Relaxed structures from a DFT study of the aqueous cleavage of the Si-H bond of Si-H at a corner of a ten-atom cage cut from silicon and capped with H, as on a (111) face (a cluster model of silicon) by F⁻; 3 further explicit waters

They can include metastable forms and fragments. Learned potentials proposed many of the starting structures.

The reactants' complex (1 F, 22 H, 3 O and 10 Si atoms, charge -1, singlet), relaxed in B3LYP-D4 in a continuum of water:
36
pbc="F F F"
Si 3.233 -1.473 0.691
Si 1.865 -3.154 -0.211
Si 1.169 -2.517 -2.361
Si -0.034 -0.503 -2.246
Si 1.379 1.144 -1.352
Si 2.036 0.544 0.819
Si 0.177 0.201 2.208
Si -1.23 -1.434 1.284
H -2.423 -1.624 2.159
Si -0.018 -3.442 1.161
Si -1.913 -0.853 -0.885
F -2.1 3.292 0.064
O 0.027 4.267 1.17
O -2.155 3.004 -2.506
O -3.553 1.98 1.758
H 4.439 -1.293 -0.164
H 3.693 -1.875 2.05
H 2.629 -4.434 -0.289
H 0.315 -3.586 -2.949
H 2.359 -2.348 -3.242
H -0.468 -0.105 -3.616
H 2.594 1.251 -2.208
H 0.704 2.468 -1.356
H 2.908 1.608 1.397
H 0.65 -0.267 3.541
H -0.563 1.476 2.415
H 0.414 -3.856 2.525
H -0.881 -4.523 0.609
H -2.709 -1.979 -1.451
H -2.782 0.35 -0.86
H 0.291 3.621 1.841
H -0.79 3.874 0.748
H -2.111 3.106 -1.513
H -1.232 2.927 -2.786
H -2.942 1.68 2.446
H -2.977 2.474 1.108

The products' complex (1 F, 22 H, 3 O and 10 Si atoms, charge -1, singlet), relaxed in B3LYP-D4 in a continuum of water:
36
pbc="F F F"
Si -3.195 -1.26 1.076
Si -2.291 0.856 0.628
Si -2.289 1.21 -1.69
Si -1.092 -0.489 -2.775
Si -2.024 -2.567 -2.222
Si -1.786 -2.852 0.09
Si 0.445 -2.403 0.701
Si 1.486 -0.151 0.181
H 0.867 3.529 -0.827
Si -0.116 0.944 1.521
Si 1.172 -0.481 -2.133
F 2.313 1.411 -0.155
O 2.959 -0.639 0.914
O 3.143 3.333 1.541
O 3.818 1.007 3.03
H -3.268 -1.456 2.553
H -4.585 -1.368 0.546
H -3.132 1.907 1.276
H -1.698 2.539 -2.011
H -3.695 1.224 -2.191
H -1.182 -0.276 -4.252
H -3.457 -2.633 -2.632
H -1.302 -3.638 -2.968
H -2.243 -4.224 0.472
H 1.222 -3.541 0.094
H 0.488 -2.719 2.173
H -0.186 0.28 2.858
H 0.192 2.38 1.796
H 1.725 -1.812 -2.529
H 1.87 0.523 -2.992
H 2.988 -1.55 1.24
H 3.629 1.89 2.649
H 2.794 2.692 0.882
H 0.528 4.171 -1.055
H 3.548 0.393 2.312
H 2.355 3.768 1.9

An intermediate (1 F, 22 H, 3 O and 10 Si atoms, charge -1, singlet), relaxed in B3LYP-D4 in a continuum of water:
36
pbc="F F F"
Si 0.001 -1.091 3.481
Si -1.741 -2.175 2.349
Si -0.711 -3.801 1.012
Si 0.529 -2.698 -0.644
Si 2.199 -1.395 0.362
Si 1.257 0.101 1.901
Si -0.159 1.631 0.813
Si -1.575 0.588 -0.742
H -2.806 1.31 -1.176
Si -2.858 -0.627 0.971
Si -0.938 -1.353 -1.897
F -0.682 1.642 -2.188
O 2.391 4.133 -1.985
O -0.441 4.341 -2.251
O 1.925 1.5 -2.618
H -0.537 -0.134 4.491
H 0.861 -2.066 4.212
H -2.631 -2.85 3.345
H -1.729 -4.668 0.352
H 0.169 -4.692 1.823
H 1.174 -3.699 -1.546
H 2.945 -0.636 -0.686
H 3.192 -2.274 1.045
H 2.355 0.848 2.584
H -0.997 2.267 1.874
H 0.693 2.713 0.245
H -3.991 -1.403 0.363
H -3.539 0.314 1.924
H -0.308 -1.097 -3.224
H -2.154 -2.18 -2.161
H 2.619 4.196 -1.045
H 2.315 3.162 -2.162
H 0.531 4.4 -2.14
H -0.61 3.373 -2.217
H 2.3 0.84 -2.015
H 0.95 1.483 -2.449

An intermediate (1 F, 22 H, 3 O and 10 Si atoms, charge -1, singlet), relaxed in B3LYP-D4 in a continuum of water:
36
pbc="F F F"
Si 2.785 1.527 -1.545
Si 1.753 1.149 0.535
Si 1.923 -1.147 0.949
Si 0.686 -2.339 -0.639
Si 1.708 -1.956 -2.721
Si 1.644 0.338 -3.22
Si -0.601 1.035 -3.316
Si -1.592 0.65 -1.211
H -0.823 -0.35 1.656
Si -0.427 1.975 0.326
Si -1.547 -1.663 -0.848
F -3.169 1.154 -1.289
O -3.194 0.045 2.119
O -0.006 0.448 3.822
O -2.62 0.69 4.775
H 4.206 1.078 -1.52
H 2.779 2.98 -1.88
H 2.491 1.924 1.576
H 1.629 -1.545 2.348
H 3.356 -1.512 0.706
H 0.736 -3.802 -0.346
H 3.126 -2.415 -2.691
H 1.008 -2.719 -3.793
H 2.286 0.583 -4.545
H -1.31 0.274 -4.383
H -0.665 2.482 -3.667
H -0.272 3.305 -0.359
H -1.14 2.267 1.591
H -2.06 -2.298 -2.105
H -2.428 -2.136 0.247
H -2.209 -0.135 1.911
H -3.634 -0.799 1.938
H -0.327 0.104 2.913
H 0.547 -0.268 4.167
H -2.99 0.454 3.894
H -1.653 0.622 4.606

A reactant or product on its own (16 H and 10 Si atoms, singlet), relaxed in B3LYP-D4 in a continuum of water:
26
pbc="F F F"
Si 2.608 -0.47 -0.555
Si 1.339 -1.629 1.045
Si -0.48 -2.666 -0.016
Si -1.821 -1.046 -1.058
Si -0.543 0.114 -2.649
Si 1.279 1.159 -1.601
Si 0.479 2.664 0.014
Si -0.793 1.516 1.619
Si 0.545 -0.113 2.651
Si -2.605 0.468 0.556
H 3.126 -1.426 -1.574
H 3.776 0.179 0.103
H 2.189 -2.66 1.708
H -1.287 -3.418 0.986
H 0.016 -3.639 -1.03
H -2.979 -1.706 -1.727
H -0.052 -0.833 -3.688
H -1.392 1.137 -3.322
H 2.089 1.895 -2.615
H -0.364 3.701 -0.643
H 1.624 3.352 0.674
H -1.299 2.478 2.642
H -0.253 -0.84 3.678
H 1.694 0.539 3.339
H -3.433 -0.253 1.562
H -3.466 1.494 -0.097

A reactant or product on its own (1 F, 15 H and 10 Si atoms, singlet), relaxed in B3LYP-D4 in a continuum of water:
26
pbc="F F F"
F 1.876 -2.134 2.765
Si 1.092 -1.247 1.609
Si -1.159 -1.917 1.536
Si -2.263 -0.641 -0.101
Si -1.252 -1.003 -2.188
Si 1.004 -0.361 -2.099
Si 1.149 1.914 -1.541
Si 0.135 2.288 0.543
Si -2.117 1.635 0.453
Si 1.247 1.026 2.183
Si 2.115 -1.638 -0.469
H -1.791 -1.705 2.868
H -1.241 -3.365 1.202
H -3.694 -1.06 -0.152
H -1.957 -0.202 -3.227
H -1.356 -2.441 -2.56
H 1.651 -0.6 -3.421
H 0.465 2.729 -2.583
H 2.577 2.332 -1.489
H 0.23 3.733 0.9
H -2.766 1.877 1.772
H -2.832 2.444 -0.571
H 0.624 1.248 3.517
H 2.68 1.425 2.26
H 2.031 -3.086 -0.804
H 3.552 -1.252 -0.402
